Relaxed structures: Fm-3m Au(111) on Pnma GeS(001)

15 cells of Au(111) on 3 of GeS(001), with [31-4] along [100]; the film is strained by +4.2% and −0.6% in the plane and −2.3% along its normal. The learned potential PET-MAD placed the film on the substrate, for up to three pairs of terminations. DFT then relaxed up to 6 Å on each side of the interface, with the rest of the substrate held and the rest of the film rigid, and the same atoms of each slab alone.

The interface (Au75Ge60S60), relaxed in r2SCAN+rVV10:
195
Lattice="0 10.5188 0 -10.8062 0 0 0 0 48" pbc="T T F"
Ge -8.098 0.469 7.233
Ge -4.496 0.469 7.233
Ge -0.894 0.469 7.233
S -9.899 1.477 8.503
S -6.296 1.477 8.503
S -2.694 1.477 8.503
S -8.102 8.924 8.517
S -4.5 8.924 8.517
S -0.898 8.924 8.517
Ge -9.907 3.919 8.992
Ge -6.305 3.919 8.992
Ge -2.703 3.919 8.992
Ge -9.903 9.251 10.112
Ge -6.301 9.251 10.112
Ge -2.699 9.251 10.112
S -8.106 3.632 10.57
S -4.504 3.632 10.57
S -0.902 3.632 10.57
S -9.904 6.888 10.695
S -6.302 6.888 10.695
S -2.7 6.888 10.695
Ge -8.098 1.262 11.3
Ge -4.496 1.262 11.3
Ge -0.894 1.262 11.3
Ge -8.101 6.58 12.288
Ge -4.499 6.58 12.288
Ge -0.897 6.58 12.288
S -9.898 1.608 12.886
S -6.296 1.608 12.886
S -2.693 1.608 12.886
S -8.105 8.924 12.995
S -4.503 8.924 12.995
S -0.9 8.924 12.995
Ge -9.906 3.96 13.544
Ge -6.304 3.96 13.544
Ge -2.702 3.96 13.544
Ge -9.906 9.219 14.59
Ge -6.304 9.219 14.59
Ge -2.702 9.219 14.59
S -8.105 3.664 15.139
S -4.503 3.664 15.139
S -0.9 3.664 15.139
S -9.906 6.854 15.2
S -6.304 6.854 15.2
S -2.702 6.854 15.2
Ge -8.105 1.299 15.748
Ge -4.503 1.299 15.748
Ge -0.9 1.299 15.748
Ge -8.105 6.559 16.795
Ge -4.503 6.559 16.795
Ge -0.9 6.559 16.795
S -9.906 1.595 17.343
S -6.304 1.595 17.343
S -2.702 1.595 17.343
S -8.105 8.924 17.404
S -4.503 8.924 17.404
S -0.9 8.924 17.404
Ge -9.906 3.96 17.953
Ge -6.304 3.96 17.953
Ge -2.702 3.96 17.953
Ge -9.906 9.219 18.999
Ge -6.304 9.219 18.999
Ge -2.702 9.219 18.999
S -8.105 3.664 19.548
S -4.503 3.664 19.548
S -0.9 3.664 19.548
S -9.906 6.854 19.609
S -6.304 6.854 19.609
S -2.702 6.854 19.609
Ge -8.105 1.299 20.158
Ge -4.503 1.299 20.158
Ge -0.9 1.299 20.158
Ge -8.105 6.559 21.204
Ge -4.503 6.559 21.204
Ge -0.9 6.559 21.204
S -9.906 1.595 21.753
S -6.304 1.595 21.753
S -2.702 1.595 21.753
S -8.105 8.924 21.814
S -4.503 8.924 21.814
S -0.9 8.924 21.814
Ge -9.906 3.96 22.362
Ge -6.304 3.96 22.362
Ge -2.702 3.96 22.362
Ge -9.906 9.219 23.409
Ge -6.304 9.219 23.409
Ge -2.702 9.219 23.409
S -8.104 3.637 23.952
S -4.502 3.639 23.955
S -0.898 3.636 23.955
S -9.914 6.896 24.053
S -6.314 6.896 24.068
S -2.705 6.898 24.074
Ge -8.1 1.276 24.645
Ge -0.901 1.273 24.647
Ge -4.498 1.281 24.652
Ge -8.121 6.583 25.648
Ge -4.517 6.602 25.687
Ge -0.91 6.581 25.656
S -9.903 1.573 26.249
S -6.302 1.574 26.26
S -2.695 1.582 26.255
S -8.101 8.961 26.425
S -4.526 8.974 26.431
S -0.919 8.959 26.416
Ge -6.305 3.92 26.724
Ge -2.655 3.937 26.726
Ge -9.914 3.919 26.752
S -6.32 6.592 27.976
S -2.686 6.616 28.006
Ge -9.914 9.138 28.032
S -9.925 6.666 28.1
Ge -6.32 9.008 28.095
Ge -2.731 9.054 28.071
S -4.492 3.633 28.348
S -8.093 3.587 28.401
S -0.877 3.628 28.379
Ge -4.507 5.8 29.296
Ge -8.205 5.701 29.401
Ge -0.881 5.769 29.55
Au -6.442 9.027 31.2
Au -3.511 9.695 31.198
Au -8.563 0.454 31.311
Au -5.598 1.182 31.329
Au -2.746 1.862 31.343
Au -10.678 2.481 31.329
Au -7.74 3.127 31.339
Au -1.377 7.633 31.331
Au -0.646 10.331 31.279
Au -4.975 3.952 31.389
Au -9.891 5.187 31.382
Au -4.258 7.009 31.43
Au -9.344 8.29 31.364
Au -2.171 4.622 31.466
Au -7.054 6.23 31.509
Au -6.902 0.047 33.661
Au -4.003 0.726 33.675
Au -1.133 1.427 33.682
Au -9.065 2.118 33.676
Au -6.188 2.836 33.691
Au -3.313 3.527 33.719
Au -0.408 4.229 33.699
Au -8.33 4.919 33.714
Au -5.455 5.657 33.714
Au -2.587 6.375 33.696
Au -10.498 7.016 33.658
Au -7.645 7.808 33.697
Au -4.777 8.507 33.672
Au -1.887 9.154 33.669
Au -9.822 9.852 33.696
Au -2.382 0.274 35.977
Au -10.306 0.975 35.977
Au -7.425 1.676 35.977
Au -4.543 2.377 35.977
Au -1.661 3.079 35.977
Au -9.586 3.78 35.977
Au -6.704 4.481 35.977
Au -3.823 5.182 35.977
Au -0.941 5.884 35.977
Au -8.866 6.585 35.977
Au -5.984 7.286 35.977
Au -3.102 7.987 35.977
Au -0.221 8.689 35.977
Au -8.145 9.39 35.977
Au -5.263 10.091 35.977
Au -8.642 0.5 38.285
Au -5.76 1.201 38.285
Au -2.878 1.902 38.285
Au -10.803 2.603 38.285
Au -7.921 3.305 38.285
Au -5.04 4.006 38.285
Au -2.158 4.707 38.285
Au -10.083 5.408 38.285
Au -7.201 6.11 38.285
Au -4.319 6.811 38.285
Au -1.438 7.512 38.285
Au -9.362 8.213 38.285
Au -6.481 8.915 38.285
Au -3.599 9.616 38.285
Au -0.717 10.317 38.285
Au -6.976 0.03 40.645
Au -4.094 0.731 40.645
Au -1.212 1.432 40.645
Au -9.137 2.134 40.645
Au -6.255 2.835 40.645
Au -3.374 3.536 40.645
Au -0.492 4.237 40.645
Au -8.417 4.939 40.645
Au -5.535 5.64 40.645
Au -2.653 6.341 40.645
Au -10.578 7.042 40.645
Au -7.696 7.744 40.645
Au -4.815 8.445 40.645
Au -1.933 9.146 40.645
Au -9.857 9.848 40.645

The strained slab of Fm-3m Au(111) alone (Au75), relaxed in r2SCAN+rVV10:
75
Lattice="0 10.5188 0 -10.8062 0 0 0 0 22.4" pbc="T T F"
Au -8.563 0.486 6.609
Au -5.681 1.188 6.609
Au -2.799 1.89 6.608
Au -10.725 2.592 6.609
Au -7.843 3.291 6.609
Au -4.962 3.994 6.609
Au -2.082 4.696 6.608
Au -10.007 5.397 6.609
Au -7.125 6.097 6.609
Au -4.242 6.799 6.608
Au -1.361 7.501 6.608
Au -9.286 8.202 6.608
Au -6.403 8.901 6.608
Au -3.521 9.604 6.608
Au -0.638 10.305 6.608
Au -6.919 0.025 8.919
Au -4.037 0.727 8.919
Au -1.155 1.428 8.919
Au -9.081 2.129 8.919
Au -6.199 2.83 8.919
Au -3.317 3.532 8.919
Au -0.436 4.234 8.919
Au -8.361 4.934 8.919
Au -5.479 5.636 8.919
Au -2.598 6.337 8.919
Au -10.522 7.039 8.919
Au -7.641 7.739 8.919
Au -4.758 8.441 8.919
Au -1.877 9.142 8.919
Au -9.801 9.843 8.919
Au -2.384 0.266 11.2
Au -10.308 0.967 11.2
Au -7.427 1.668 11.2
Au -4.545 2.37 11.2
Au -1.663 3.071 11.2
Au -9.588 3.772 11.2
Au -6.706 4.473 11.2
Au -3.825 5.175 11.2
Au -0.943 5.876 11.2
Au -8.867 6.577 11.2
Au -5.986 7.278 11.2
Au -3.104 7.98 11.2
Au -0.223 8.681 11.2
Au -8.147 9.382 11.2
Au -5.265 10.083 11.2
Au -8.644 0.492 13.508
Au -5.762 1.193 13.508
Au -2.88 1.894 13.508
Au -10.805 2.596 13.508
Au -7.923 3.297 13.508
Au -5.042 3.998 13.508
Au -2.16 4.699 13.508
Au -10.085 5.401 13.508
Au -7.203 6.102 13.508
Au -4.321 6.803 13.508
Au -1.44 7.504 13.508
Au -9.364 8.206 13.508
Au -6.482 8.907 13.508
Au -3.601 9.608 13.508
Au -0.719 10.309 13.508
Au -6.978 0.022 15.868
Au -4.096 0.723 15.868
Au -1.214 1.425 15.868
Au -9.139 2.126 15.868
Au -6.257 2.827 15.868
Au -3.376 3.528 15.868
Au -0.494 4.23 15.868
Au -8.418 4.931 15.868
Au -5.537 5.632 15.868
Au -2.655 6.333 15.868
Au -10.58 7.035 15.868
Au -7.698 7.736 15.868
Au -4.816 8.437 15.868
Au -1.935 9.138 15.868
Au -9.859 9.84 15.868
